Relaxed point defects in TaNb2N3 (P-6)

Each is one defect in a periodic cell, named by the atoms that it adds and removes. Nearby atoms may have rearranged, and its site needn't be the most stable one. Unless it was free, the lattice is the bulk crystal's, which may come from another functional.

Cu in place of one Ta atom (CuN36Nb24Ta11), relaxed in r2SCAN:
72
Lattice="-2.6091 4.5191 -8.7164 2.6091 -4.5191 -8.7164 -5.2183 -9.0383 0" pbc="T T T"
Nb -2.603 -4.539 -15.964
N -1.041 -1.77 -15.974
Nb -0.018 0.012 -15.977
N -3.592 -6.312 -15.914
Nb 0.001 -3.015 -14.521
Ta -2.612 -1.518 -14.527
N -3.18 -9.061 -13.057
N -6.231 -7.259 -13.082
N -3.655 -6.282 -13.086
Nb -2.608 -4.525 -13.074
N -0.561 -4.549 -13.077
N -3.612 -2.743 -13.073
N -1.041 -1.77 -13.077
Nb -0.006 -0.003 -13.074
Ta -2.621 -10.554 -11.559
Nb -2.621 -7.523 -11.625
Ta -5.227 -6.021 -11.642
Nb -5.21 -3.024 -11.629
Nb -0.006 -3.03 -11.619
Ta -2.601 -1.513 -11.619
Nb -5.211 -9.032 -10.173
N -3.194 -9.001 -10.218
N -6.231 -7.253 -10.179
N -1.019 -7.275 -10.162
N -3.66 -6.274 -10.171
N -5.793 -4.528 -10.166
Nb -2.609 -4.522 -10.167
N -0.563 -4.548 -10.162
N 1.557 -2.767 -10.216
N -3.608 -2.741 -10.164
N -1.022 -1.767 -10.159
N -3.163 -0.02 -10.173
Cu -2.231 -10.186 -8.715
Nb -2.647 -7.543 -8.715
Ta -5.23 -6.02 -8.715
Ta -0.002 -6.036 -8.715
Nb -5.231 -2.991 -8.715
Nb 0.065 -3.009 -8.715
Ta -2.6 -1.508 -8.715
Nb -2.607 1.508 -8.715
Nb -5.211 -9.032 -7.258
N -6.232 -7.253 -7.252
N -1.019 -7.274 -7.268
N -3.66 -6.274 -7.259
N -5.793 -4.528 -7.264
Nb -2.609 -4.522 -7.263
N -0.563 -4.548 -7.269
N -3.608 -2.741 -7.266
N -1.022 -1.767 -7.272
N -3.163 -0.02 -7.258
N -3.195 -9.001 -7.212
N 1.557 -2.767 -7.214
Ta -2.621 -10.554 -5.871
Nb -2.621 -7.524 -5.805
Ta -5.227 -6.021 -5.789
Nb -5.21 -3.024 -5.801
Nb -0.006 -3.031 -5.812
Ta -2.601 -1.512 -5.811
N -3.18 -9.061 -4.373
Nb -2.608 -4.525 -4.357
N -0.561 -4.549 -4.353
N -3.612 -2.743 -4.357
N -1.041 -1.77 -4.353
Nb -0.006 -0.003 -4.357
N -6.231 -7.259 -4.348
N -3.655 -6.282 -4.344
Nb 0.001 -3.015 -2.91
Ta -2.612 -1.518 -2.903
N -3.592 -6.312 -1.516
Nb -2.603 -4.539 -1.466
N -1.04 -1.769 -1.457
Nb -0.018 0.012 -1.453

Cu in place of one Nb atom (CuN36Nb23Ta12), relaxed in r2SCAN:
72
Lattice="-2.6091 4.5191 -8.7164 2.6091 -4.5191 -8.7164 -5.2183 -9.0383 0" pbc="T T T"
Cu -5.018 -8.702 -15.979
N -3.64 -6.273 -15.979
Nb -2.603 -4.51 -15.979
N -1.039 -1.774 -15.979
Nb -0.008 -3.006 -14.539
Ta -2.594 -1.511 -14.541
N -3.172 -9.06 -13.09
N -6.226 -7.264 -13.088
N -3.646 -6.286 -13.069
Nb -2.608 -4.519 -13.072
N -0.561 -4.537 -13.075
N -3.617 -2.738 -13.076
N -1.033 -1.759 -13.09
Nb 0.002 -0.004 -13.057
Nb -2.606 -7.535 -11.625
Ta -5.218 -6.028 -11.62
Ta 0.001 -6.028 -11.614
Nb -5.216 -3.016 -11.616
Nb 0 -3.014 -11.622
Ta -2.609 -1.509 -11.627
Nb -2.609 1.505 -11.619
N -3.617 -11.783 -10.154
N -3.166 -9.057 -10.17
N -6.227 -7.26 -10.181
N -1.008 -7.257 -10.165
N -3.644 -6.29 -10.17
N -5.781 -4.541 -10.152
Nb -2.608 -4.523 -10.17
N -0.564 -4.538 -10.177
N -3.619 -2.739 -10.166
N -1.042 -1.769 -10.173
N -3.17 -0.017 -10.167
Nb 0 -0.004 -10.191
Ta -2.615 -10.55 -8.711
Nb -2.61 -7.536 -8.716
Ta -5.217 -6.033 -8.712
Ta 0.015 -6.031 -8.7
Nb -5.217 -3.023 -8.712
Nb -0.002 -3.013 -8.713
Ta -2.61 -1.508 -8.716
Nb -2.617 1.513 -8.702
N -3.175 -9.052 -7.262
N -6.229 -7.256 -7.262
N -1.02 -7.261 -7.262
N -3.64 -6.292 -7.262
N -5.759 -4.555 -7.263
Nb -2.606 -4.524 -7.263
N -0.554 -4.538 -7.262
N -3.611 -2.742 -7.262
N 1.576 -2.73 -7.263
N -1.045 -1.763 -7.262
N -3.169 -0.03 -7.262
Nb -0.003 -0.003 -7.262
Ta -2.615 -10.55 -5.814
Nb -2.61 -7.536 -5.809
Ta -5.217 -6.033 -5.813
Nb -5.217 -3.023 -5.813
Nb -0.002 -3.013 -5.812
Ta -2.61 -1.508 -5.809
N -3.166 -9.058 -4.355
N -3.644 -6.29 -4.355
Nb -2.608 -4.523 -4.354
N -3.619 -2.739 -4.358
N -1.042 -1.769 -4.352
N -6.227 -7.26 -4.344
N -0.564 -4.538 -4.348
Nb 0 -0.004 -4.334
Ta -5.218 -6.028 -2.905
N -3.646 -6.286 -1.456
Nb -2.608 -4.519 -1.452
Nb 0.002 -0.004 -1.469
N -1.033 -1.759 -1.435

Cu in place of one N atom (CuN35Nb24Ta12), relaxed in r2SCAN:
72
Lattice="-2.6091 4.5191 -8.7164 2.6091 -4.5191 -8.7164 -5.2183 -9.0383 0" pbc="T T T"
N -3.645 -6.353 -15.98
Nb -2.699 -4.52 -15.98
N -1.05 -1.767 -15.98
Nb 0.009 -0.034 -15.98
Ta -5.182 -6.164 -14.491
Nb -0.031 -3.008 -14.528
Ta -2.586 -1.484 -14.52
N -3.159 -9.059 -13.071
Nb -5.203 -9.048 -13.054
Nb -2.612 -4.519 -13.076
N -0.57 -4.533 -13.079
N -1.027 -1.76 -13.057
N -3.617 -6.306 -13.045
N -3.577 -2.715 -13.04
N -1.017 1.747 -13.034
Nb -2.592 -7.536 -11.62
Ta -5.215 -6.031 -11.616
Nb -5.201 -3.016 -11.623
Nb 0.006 -3.014 -11.629
Ta -2.59 -1.498 -11.609
Nb -2.603 1.505 -11.615
N -3.114 -9.062 -10.177
N -6.219 -7.267 -10.153
N -0.968 -7.234 -10.203
N -3.653 -6.259 -10.202
N -5.768 -4.54 -10.173
Nb -2.6 -4.512 -10.181
N -0.553 -4.532 -10.178
N 1.593 -2.772 -10.21
N -3.609 -2.736 -10.178
N -1.027 -1.762 -10.157
N -3.179 -0.014 -10.165
Nb -5.172 -9.043 -10.112
Ta -2.572 -10.683 -8.752
Nb -2.553 -7.384 -8.754
Ta -5.215 -6.02 -8.716
Ta 0.024 -6.003 -8.723
Nb -5.2 -3.03 -8.722
Nb 0.003 -3.024 -8.719
Ta -2.643 -1.509 -8.717
Nb -2.641 1.511 -8.716
Cu -3.316 -9.012 -7.264
N -0.999 -7.186 -7.264
N -3.631 -6.212 -7.264
N -5.771 -4.538 -7.264
Nb -2.604 -4.483 -7.264
N -0.553 -4.53 -7.264
N 1.61 -2.814 -7.264
N -3.641 -2.735 -7.264
N -1.116 -1.85 -7.264
N -3.223 -0.017 -7.264
Nb -0.316 -0.009 -7.264
N -1.077 1.855 -7.264
Nb -2.553 -7.384 -5.773
Ta -5.215 -6.02 -5.811
Nb -5.2 -3.03 -5.805
Nb 0.003 -3.024 -5.808
Ta -2.643 -1.509 -5.811
N -3.114 -9.062 -4.35
Nb -5.172 -9.043 -4.415
N -6.219 -7.267 -4.374
N -1.027 -1.762 -4.37
N -3.653 -6.259 -4.325
Nb -2.6 -4.512 -4.347
N -0.553 -4.532 -4.349
N -3.609 -2.736 -4.349
Ta -5.215 -6.031 -2.912
Ta -2.59 -1.498 -2.919
Nb -5.203 -9.048 -1.474
N -3.617 -6.306 -1.482
Nb -2.612 -4.519 -1.451
N -1.027 -1.76 -1.47
